Relaxed structures: Cu2HgGeTe4

Films of Cu2HgGeTe4 with (100) faces were cut to different thicknesses. Each has the bulk's composition, and bare surfaces. Indices refer to the conventional cell of the ordered crystal (I-42m). The in-plane lattice was held at the bulk's, and all atoms relaxed.

Cu2HgGeTe4 (I-42m), relaxed in r2SCAN+rVV10:
{"group": "I-42m", "cell": {"a": 6.152, "c": 11.912}, "sites": [["Cu", "4d", 0, 0.5, 0.25], ["Ge", "2b", 0, 0, 0.5], ["Hg", "2a", 0, 0, 0], ["Te", "8i", 0.2359, 0.2359, 0.6383]]}

The (100) surface of Cu2HgGeTe4 (I-42m), 6.1 Å film, relaxed in r2SCAN:
16
Lattice="11.987 0 0 0 6.1872 0 0 0 18.9764" pbc="T T F"
Te 10.494 1.549 6.33
Te 1.493 4.638 6.33
Ge 0 3.094 7.66
Cu 9.717 0.127 8.197
Cu 2.27 6.06 8.197
Hg 5.994 3.094 9.01
Te 1.731 1.996 9.438
Te 10.256 4.191 9.438
Te 7.724 1.098 9.538
Te 4.263 5.089 9.538
Hg 0 0 9.966
Cu 3.723 2.966 10.779
Cu 8.264 3.221 10.779
Ge 5.994 0 11.317
Te 4.501 1.545 12.646
Te 7.486 4.643 12.646

The (100) surface of Cu2HgGeTe4 (I-42m), 6.1 Å film, relaxed in PBEsol:
16
Lattice="11.8967 0 0 0 6.1327 0 0 0 18.9764" pbc="T T F"
Te 10.449 1.492 6.343
Te 1.448 4.641 6.343
Ge 0 3.066 7.69
Cu 9.668 0.109 8.212
Cu 2.228 6.024 8.212
Hg 5.948 3.066 9.04
Te 7.69 1.067 9.517
Te 1.742 1.999 9.459
Te 10.155 4.133 9.459
Te 4.207 5.066 9.517
Hg 0 0 9.936
Cu 3.72 2.957 10.764
Cu 8.177 3.175 10.764
Ge 5.948 0 11.286
Te 4.5 1.574 12.633
Te 7.396 4.559 12.633

The (100) surface of Cu2HgGeTe4 (I-42m), 9.2 Å film, relaxed in r2SCAN:
24
Lattice="11.987 0 0 0 6.1872 0 0 0 22.0428" pbc="T T F"
Hg 5.994 3.094 6.215
Te 10.962 1.043 6.668
Te 1.025 5.144 6.668
Ge 0 3.094 8.164
Cu 9.417 0.343 8.509
Cu 2.57 5.844 8.509
Te 7.386 1.539 9.386
Te 4.601 4.648 9.386
Te 1.808 1.754 9.593
Te 10.179 4.433 9.593
Hg 0 0 11.021
Ge 5.994 0 11.021
Cu 3.461 3.094 11.021
Cu 8.526 3.094 11.021
Te 10.179 1.754 12.45
Te 1.808 4.433 12.45
Te 4.601 1.539 12.657
Te 7.386 4.648 12.657
Cu 2.57 0.343 13.534
Cu 9.417 5.844 13.534
Ge 0 3.094 13.879
Te 1.025 1.043 15.375
Te 10.962 5.144 15.375
Hg 5.994 3.094 15.827

The (100) surface of Cu2HgGeTe4 (I-42m), 9.2 Å film, relaxed in PBEsol:
24
Lattice="11.8967 0 0 0 6.1327 0 0 0 22.0428" pbc="T T F"
Hg 5.948 3.066 6.448
Te 10.883 1.024 6.71
Te 1.014 5.108 6.71
Ge 0 3.066 8.213
Cu 9.355 0.358 8.551
Cu 2.542 5.775 8.551
Te 7.32 1.547 9.373
Te 4.577 4.586 9.373
Te 1.807 1.724 9.64
Te 10.09 4.409 9.64
Hg 0 0 11.021
Ge 5.948 0 11.021
Cu 3.462 3.066 11.021
Cu 8.434 3.066 11.021
Te 10.09 1.724 12.403
Te 1.807 4.409 12.403
Te 4.577 1.547 12.669
Te 7.32 4.586 12.669
Cu 2.542 0.358 13.492
Cu 9.355 5.775 13.492
Ge 0 3.066 13.83
Te 1.014 1.024 15.332
Te 10.883 5.108 15.332
Hg 5.948 3.066 15.595

The (100) surface of Cu2HgGeTe4 (I-42m), 12.3 Å film, relaxed in r2SCAN:
32
Lattice="11.987 0 0 0 6.1872 0 0 0 25.1091" pbc="T T F"
Hg 5.994 3.094 6.169
Te 10.937 1.02 6.644
Te 1.05 5.167 6.644
Ge 0 3.094 8.082
Cu 9.435 0.291 8.5
Cu 2.552 5.896 8.5
Te 7.459 1.541 9.387
Te 4.528 4.646 9.387
Te 1.758 1.806 9.574
Te 10.229 4.381 9.574
Ge 5.994 0 10.917
Hg 0 0 11.003
Cu 8.814 2.878 11.068
Cu 3.173 3.309 11.068
Te 4.356 1.493 12.423
Te 7.631 4.695 12.423
Te 10.349 1.601 12.686
Te 1.638 4.586 12.686
Cu 2.82 0.216 14.041
Cu 9.167 5.972 14.041
Hg 5.994 3.094 14.106
Ge 0 3.094 14.192
Te 7.751 1.287 15.535
Te 4.236 4.9 15.535
Te 1.466 1.553 15.722
Te 10.521 4.635 15.722
Cu 3.442 2.802 16.609
Cu 8.545 3.385 16.609
Ge 5.994 0 17.027
Te 4.943 2.074 18.465
Te 7.044 4.114 18.465
Hg 0 0 18.94

The (100) surface of Cu2HgGeTe4 (I-42m), 12.3 Å film, relaxed in PBEsol:
32
Lattice="11.8967 0 0 0 6.1327 0 0 0 25.1091" pbc="T T F"
Hg 5.948 3.066 6.396
Te 10.853 1.001 6.703
Te 1.044 5.132 6.703
Ge 0 3.066 8.135
Cu 9.367 0.311 8.561
Cu 2.53 5.822 8.561
Te 7.387 1.553 9.392
Te 4.51 4.58 9.392
Te 1.76 1.777 9.63
Te 10.137 4.356 9.63
Ge 5.948 0 10.939
Hg 0 0 11.001
Cu 8.745 2.83 11.078
Cu 3.152 3.302 11.078
Te 4.306 1.499 12.429
Te 7.591 4.634 12.429
Te 10.255 1.567 12.68
Te 1.642 4.565 12.68
Cu 2.796 0.236 14.031
Cu 9.1 5.897 14.031
Hg 5.948 3.066 14.109
Ge 0 3.066 14.17
Te 7.708 1.29 15.479
Te 4.189 4.843 15.479
Te 1.438 1.513 15.717
Te 10.459 4.619 15.717
Cu 3.419 2.756 16.548
Cu 8.478 3.377 16.548
Ge 5.948 0 16.974
Te 4.904 2.066 18.407
Te 6.993 4.067 18.407
Hg 0 0 18.714

The (100) surface of Cu2HgGeTe4 (I-42m), 15.3 Å film, relaxed in r2SCAN:
40
Lattice="11.987 0 0 0 6.1872 0 0 0 28.1755" pbc="T T F"
Hg 5.994 3.094 6.141
Te 10.942 1.023 6.629
Te 1.045 5.164 6.629
Ge 0 3.094 8.078
Cu 9.438 0.305 8.489
Cu 2.549 5.883 8.489
Te 7.463 1.567 9.371
Te 4.524 4.62 9.371
Te 1.756 1.791 9.569
Te 10.231 4.396 9.569
Ge 5.994 0 10.869
Hg 0 0 11.007
Cu 8.783 2.927 11.072
Cu 3.204 3.26 11.072
Te 4.39 1.437 12.427
Te 7.597 4.75 12.427
Te 10.306 1.609 12.658
Te 1.681 4.578 12.658
Cu 3.06 0 14.088
Cu 8.927 0 14.088
Ge 0 3.094 14.088
Hg 5.994 3.094 14.088
Te 1.681 1.609 15.517
Te 10.306 4.578 15.517
Te 7.597 1.437 15.748
Te 4.39 4.75 15.748
Cu 3.204 2.927 17.103
Cu 8.783 3.26 17.103
Hg 0 0 17.168
Ge 5.994 0 17.306
Te 10.231 1.791 18.607
Te 1.756 4.396 18.607
Te 4.524 1.567 18.804
Te 7.463 4.62 18.804
Cu 2.549 0.305 19.686
Cu 9.438 5.883 19.686
Ge 0 3.094 20.097
Te 1.045 1.023 21.546
Te 10.942 5.164 21.546
Hg 5.994 3.094 22.035

The (100) surface of Cu2HgGeTe4 (I-42m), 15.3 Å film, relaxed in PBEsol:
40
Lattice="11.8967 0 0 0 6.1327 0 0 0 28.1755" pbc="T T F"
Hg 5.948 3.066 6.377
Te 10.859 0.995 6.695
Te 1.038 5.137 6.695
Ge 0 3.066 8.13
Cu 9.37 0.328 8.564
Cu 2.527 5.805 8.564
Te 7.396 1.586 9.398
Te 4.501 4.547 9.398
Te 1.76 1.765 9.626
Te 10.137 4.368 9.626
Ge 5.948 0 10.903
Hg 0 0 10.992
Cu 8.717 2.886 11.105
Cu 3.18 3.247 11.105
Te 4.335 1.435 12.453
Te 7.561 4.698 12.453
Te 10.224 1.575 12.657
Te 1.672 4.558 12.657
Cu 3.031 0 14.088
Cu 8.865 0 14.088
Ge 0 3.066 14.088
Hg 5.948 3.066 14.088
Te 1.672 1.575 15.518
Te 10.224 4.558 15.518
Te 7.561 1.435 15.722
Te 4.335 4.698 15.722
Cu 3.18 2.886 17.071
Cu 8.717 3.247 17.071
Hg 0 0 17.184
Ge 5.948 0 17.273
Te 10.137 1.765 18.549
Te 1.76 4.368 18.549
Te 4.501 1.586 18.778
Te 7.396 4.547 18.778
Cu 2.527 0.328 19.612
Cu 9.37 5.805 19.612
Ge 0 3.066 20.045
Te 1.038 0.995 21.481
Te 10.859 5.137 21.481
Hg 5.948 3.066 21.799

The (100) surface of Cu2HgGeTe4 (I-42m), 15.3 Å film, relaxed in r2SCAN+rVV10:
40
Lattice="11.9109 0 0 0 6.1525 0 0 0 28.1755" pbc="T T F"
Hg 5.955 3.076 6.306
Te 10.864 1.022 6.657
Te 1.047 5.13 6.657
Ge 0 3.076 8.102
Cu 9.375 0.315 8.524
Cu 2.536 5.838 8.524
Te 7.398 1.571 9.39
Te 4.512 4.581 9.39
Te 1.755 1.783 9.591
Te 10.156 4.37 9.591
Ge 5.955 0 10.893
Hg 0 0 10.999
Cu 8.722 2.904 11.093
Cu 3.189 3.249 11.093
Te 4.356 1.429 12.442
Te 7.555 4.723 12.442
Te 10.245 1.595 12.66
Te 1.666 4.558 12.66
Cu 3.034 0 14.088
Cu 8.877 0 14.088
Ge 0 3.076 14.088
Hg 5.955 3.076 14.088
Te 1.666 1.595 15.515
Te 10.245 4.558 15.515
Te 7.555 1.429 15.734
Te 4.356 4.723 15.734
Cu 3.189 2.904 17.082
Cu 8.722 3.249 17.082
Hg 0 0 17.176
Ge 5.955 0 17.283
Te 10.156 1.783 18.584
Te 1.755 4.37 18.584
Te 4.512 1.571 18.785
Te 7.398 4.581 18.785
Cu 2.536 0.315 19.651
Cu 9.375 5.838 19.651
Ge 0 3.076 20.073
Te 1.047 1.022 21.518
Te 10.864 5.13 21.518
Hg 5.955 3.076 21.869
